Relaxed crystal structures

Ca2Rh3Sn5 (Cmc21), relaxed in r2SCAN:
{"group": "Cmc2_1", "cell": {"a": 4.464, "b": 26.473, "c": 7.202}, "sites": [["Ca", "4a", 0, 0.0227, 0], ["Ca", "4a", 0, 0.3265, 0.0313], ["Rh", "4a", 0, 0.1059, 0.7471], ["Rh", "4a", 0, 0.2764, 0.5395], ["Rh", "4a", 0, 0.4486, 0.7848], ["Sn", "4a", 0, 0.0973, 0.3732], ["Sn", "4a", 0, 0.205, 0.8263], ["Sn", "4a", 0, 0.2099, 0.2481], ["Sn", "4a", 0, 0.3784, 0.498], ["Sn", "4a", 0, 0.4518, 0.1675]]}

SrGa2Te4 (Cccm), relaxed in HSEsol:
{"group": "Cccm", "cell": {"a": 6.686, "b": 11.575, "c": 11.63}, "sites": [["Sr", "4a", 0, 0, 0.25], ["Ga", "8l", 0.0013, 0.2594, 0], ["Te", "8k", 0.25, 0.25, 0.1738], ["Te", "8l", 0.2351, 0.9237, 0]]}

CaMg2Bi2 (P3m1), relaxed in r2SCAN:
{"group": "P3m1", "cell": {"a": 4.891, "c": 7.356}, "sites": [["Mg", "1a", 0, 0, 0], ["Ca", "1b", "1/3", "2/3", 0.3426], ["Mg", "1c", "2/3", "1/3", 0.6372], ["Bi", "1b", "1/3", "2/3", 0.7759], ["Bi", "1c", "2/3", "1/3", 0.2006]]}

InAsTe3 (C2/m), relaxed in r2SCAN:
{"group": "C2/m", "cell": {"a": 14.318, "b": 4.274, "c": 11.026, "beta": 85.42}, "sites": [["In", "4i", 0.1678, 0, 0.1017], ["As", "4i", 0.6363, 0, 0.4778], ["Te", "4i", 0.0635, 0, 0.323], ["Te", "4i", 0.8033, 0, 0.3645], ["Te", "4i", 0.3684, 0, 0.06]]}
